Relaxed structures: FrRb2I2Br

In FrRb2I2Br, every Rb atom was replaced by Na, K or Cs. Each began in the structure of FrRb2I2Br, and the atoms and the lattice relaxed within its symmetry.

FrNa2I2Br (Cm), relaxed in PBEsol:
{"group": "Cm", "cell": {"a": 25.182, "b": 4.66, "c": 8.092, "beta": 108.72}, "sites": [["Br", "2a", 0.1094, 0.5, 0.9385], ["Br", "2a", 0.2482, 0.5, 0.7529], ["Fr", "2a", 0.0074, 0, 0.991], ["Fr", "2a", 0.4997, 0, 0.5152], ["I", "2a", 0.108, 0, 0.4446], ["I", "2a", 0.2494, 0, 0.2461], ["I", "2a", 0.3886, 0.5, 0.5602], ["I", "2a", 0.397, 0, 0.0598], ["Na", "2a", 0.1775, 0, 0.8474], ["Na", "2a", 0.1784, 0.5, 0.3411], ["Na", "2a", 0.3153, 0, 0.6658], ["Na", "2a", 0.3212, 0.5, 0.1375]]}

FrK2I2Br (Cm), relaxed in PBEsol:
{"group": "Cm", "cell": {"a": 26.289, "b": 5.004, "c": 8.686, "beta": 109.25}, "sites": [["Br", "2a", 0.0999, 0.5, 0.2696], ["Br", "2a", 0.2469, 0.5, 0.7435], ["Fr", "2a", 0.0073, 0, 0.0245], ["Fr", "2a", 0.4999, 0, 0.4838], ["I", "2a", 0.0965, 0, 0.7614], ["I", "2a", 0.2505, 0, 0.2526], ["I", "2a", 0.3982, 0.5, 0.2268], ["I", "2a", 0.4082, 0, 0.7459], ["K", "2a", 0.1728, 0, 0.5046], ["K", "2a", 0.1734, 0.5, 0.0081], ["K", "2a", 0.3199, 0, 0.9707], ["K", "2a", 0.3265, 0.5, 0.5083]]}

FrCs2I2Br (Cm), relaxed in PBEsol:
{"group": "Cm", "cell": {"a": 27.658, "b": 5.325, "c": 9.24, "beta": 109.45}, "sites": [["Br", "2a", 0.0897, 0.5, 0.259], ["Br", "2a", 0.2462, 0.5, 0.7433], ["Cs", "2a", 0.1677, 0, 0.5008], ["Cs", "2a", 0.1679, 0.5, 0.0013], ["Cs", "2a", 0.3249, 0, 0.9753], ["Cs", "2a", 0.3322, 0.5, 0.5143], ["Fr", "2a", 0.0072, 0, 0.024], ["Fr", "2a", 0.4998, 0, 0.4842], ["I", "2a", 0.0847, 0, 0.7496], ["I", "2a", 0.2512, 0, 0.253], ["I", "2a", 0.4088, 0.5, 0.2373], ["I", "2a", 0.4197, 0, 0.7579]]}

FrK2I2Br (Cm), held on the lattice of FrRb2I2Br, relaxed in r2SCAN:
{"group": "Cm", "cell": {"a": 27.39, "b": 5.227, "c": 9.063, "beta": 109.3}, "sites": [["Br", "2a", 0.0984, 0.5, 0.2681], ["Br", "2a", 0.2482, 0.5, 0.7443], ["Fr", "2a", 0.0002, 0.5, 0.4875], ["Fr", "2a", 0.0068, 0, 0.0207], ["I", "2a", 0.0975, 0, 0.7622], ["I", "2a", 0.2494, 0, 0.2515], ["I", "2a", 0.3997, 0.5, 0.2293], ["I", "2a", 0.4066, 0, 0.7436], ["K", "2a", 0.1728, 0, 0.5046], ["K", "2a", 0.1735, 0.5, 0.008], ["K", "2a", 0.3209, 0, 0.9737], ["K", "2a", 0.326, 0.5, 0.5065]]}

FrK2I2Br (Cm), held on the lattice of FrRb2I2Br, relaxed in PBEsol:
{"group": "Cm", "cell": {"a": 26.902, "b": 5.15, "c": 8.941, "beta": 109.35}, "sites": [["Br", "2a", 0.0972, 0.5, 0.2669], ["Br", "2a", 0.2482, 0.5, 0.7445], ["Fr", "2a", 0.0001, 0.5, 0.4875], ["Fr", "2a", 0.0067, 0, 0.0205], ["I", "2a", 0.0965, 0, 0.7614], ["I", "2a", 0.2496, 0, 0.2516], ["I", "2a", 0.4007, 0.5, 0.2304], ["I", "2a", 0.4077, 0, 0.7447], ["K", "2a", 0.1723, 0, 0.5042], ["K", "2a", 0.1731, 0.5, 0.0076], ["K", "2a", 0.3213, 0, 0.9738], ["K", "2a", 0.3266, 0.5, 0.5071]]}
